Relaxed surfaces of Ti4CO5 (C2)

Miller indices refer to the conventional cell with roughly a = 9.8 Å, b = 5.1 Å, c = 5.5 Å, beta = 129.8°. A slab's termination, or an adsorbate's site, needn't be the most stable one. Unless it was free, the lattice is the bulk crystal's, which may come from another functional.

A (100) slab (3 C, 15 O and 12 Ti atoms), relaxed in RPBE:
30
Lattice="5.2878 0 0 0 5.7028 0 0 0 24.2536" pbc="T T F"
O 4.367 4.325 7.401
O 3.531 1.489 7.469
Ti 5.17 0.42 7.937
Ti 2.809 3.411 7.944
C 1.58 4.967 8.301
O 1.045 2.121 8.359
Ti 2.519 0.831 9.015
Ti 0.158 3.76 9.064
O 4.426 0.077 9.647
O 3.438 2.98 9.668
O 1.783 0.995 10.966
O 0.81 3.841 10.986
Ti 5.279 0.206 11.511
Ti 2.727 2.962 11.51
C 4.234 1.753 12.127
O 3.707 4.604 12.127
Ti 2.727 0.544 12.744
Ti 5.279 3.299 12.743
O 1.783 2.511 13.288
O 0.81 5.368 13.268
O 3.438 0.526 14.586
O 4.426 3.429 14.607
Ti 2.519 2.675 15.238
Ti 0.158 5.449 15.19
O 1.045 1.384 15.895
C 1.58 4.241 15.952
Ti 2.809 0.095 16.309
Ti 5.17 3.086 16.316
O 3.531 2.016 16.784
O 4.367 4.884 16.853

A (100) slab with H added as an adsorbate (6 C, 1 H, 30 O and 24 Ti atoms), relaxed in RPBE with the first 32 atoms held:
61
Lattice="5.2878 5.7028 0 -5.2878 5.7028 0 0 0 24.2536" pbc="T T F"
O -0.921 4.325 6.151
O -1.757 7.192 6.219
O 3.531 7.192 6.219
O -0.921 10.028 6.151
Ti -0.118 0.42 6.687
Ti -2.479 3.411 6.694
Ti 2.809 3.411 6.694
Ti -0.118 6.123 6.687
O 1.045 2.121 7.109
C -3.708 4.967 7.051
C 1.58 4.967 7.051
O 1.045 7.824 7.109
Ti 0.158 3.76 7.814
Ti -2.769 6.534 7.765
Ti 2.519 6.534 7.765
Ti 0.158 9.462 7.814
O -1.85 2.98 8.418
O -0.862 5.779 8.397
O 4.426 5.779 8.397
O -1.85 8.683 8.418
O 0.81 3.841 9.736
O -3.505 6.698 9.716
O 1.783 6.698 9.716
O 0.81 9.543 9.736
Ti -0.009 0.206 10.261
Ti -2.561 2.962 10.26
Ti 2.727 2.962 10.26
Ti -0.009 5.909 10.261
C -1.054 1.753 10.877
O -1.581 4.604 10.877
O 3.707 4.604 10.877
C -1.054 7.456 10.877
Ti -0.007 3.303 11.485
Ti -2.563 6.253 11.503
Ti 2.725 6.25 11.489
Ti -0.012 9.008 11.492
O 1.786 2.521 12.046
O -4.472 5.363 12.014
O 1.777 8.212 12.03
O 0.825 5.342 12.053
O -0.86 3.443 13.344
O 3.414 6.222 13.349
O -1.832 6.253 13.362
O -0.877 9.138 13.364
Ti 0.133 5.43 13.934
Ti 0.153 11.114 13.931
Ti -2.742 8.291 13.969
Ti 2.485 8.369 13.969
O 1.012 1.368 14.625
O 1.007 7.089 14.616
C -3.713 4.221 14.728
C 1.595 4.198 14.885
Ti -0.206 3.006 15.059
Ti -2.49 5.788 15.088
Ti 2.839 5.868 15.087
Ti -0.136 8.771 15.082
O -1.785 1.999 15.604
O -0.909 4.863 15.603
O 4.371 4.906 15.61
O -1.77 7.719 15.582
H 1.701 4.114 16.005

A (100) slab with H added as an adsorbate (6 C, 1 H, 30 O and 24 Ti atoms), relaxed in RPBE with the first 32 atoms held:
61
Lattice="5.2878 5.7028 0 -5.2878 5.7028 0 0 0 24.2536" pbc="T T F"
O -0.921 4.325 6.151
O -1.757 7.192 6.219
O 3.531 7.192 6.219
O -0.921 10.028 6.151
Ti -0.118 0.42 6.687
Ti -2.479 3.411 6.694
Ti 2.809 3.411 6.694
Ti -0.118 6.123 6.687
O 1.045 2.121 7.109
C -3.708 4.967 7.051
C 1.58 4.967 7.051
O 1.045 7.824 7.109
Ti 0.158 3.76 7.814
Ti -2.769 6.534 7.765
Ti 2.519 6.534 7.765
Ti 0.158 9.462 7.814
O -1.85 2.98 8.418
O -0.862 5.779 8.397
O 4.426 5.779 8.397
O -1.85 8.683 8.418
O 0.81 3.841 9.736
O -3.505 6.698 9.716
O 1.783 6.698 9.716
O 0.81 9.543 9.736
Ti -0.009 0.206 10.261
Ti -2.561 2.962 10.26
Ti 2.727 2.962 10.26
Ti -0.009 5.909 10.261
C -1.054 1.753 10.877
O -1.581 4.604 10.877
O 3.707 4.604 10.877
C -1.054 7.456 10.877
Ti -2.556 6.245 11.5
Ti 2.728 6.245 11.488
Ti -0.006 8.994 11.493
Ti -0.027 3.3 11.55
O 1.785 2.514 12.048
O -4.477 5.374 12.02
O 0.816 5.369 12.016
O 1.795 8.212 12.031
O -0.845 3.507 13.323
O -1.85 6.236 13.342
O 3.468 6.218 13.324
O -0.857 9.083 13.336
Ti 0.164 5.392 13.932
Ti 2.675 8.449 13.934
Ti -5.087 5.497 13.959
Ti -2.763 8.378 13.993
O 1.092 7.068 14.621
O 1.096 1.367 14.671
C -3.675 4.234 14.669
C 1.585 4.236 14.713
Ti 2.809 5.8 15.031
Ti -0.06 8.749 15.009
Ti -2.474 5.805 15.065
O -1.692 2.036 15.485
Ti -0.03 3.128 15.526
O 4.392 4.89 15.535
O -1.701 7.735 15.499
O -0.91 4.867 15.639
H 0.528 2.941 17.158
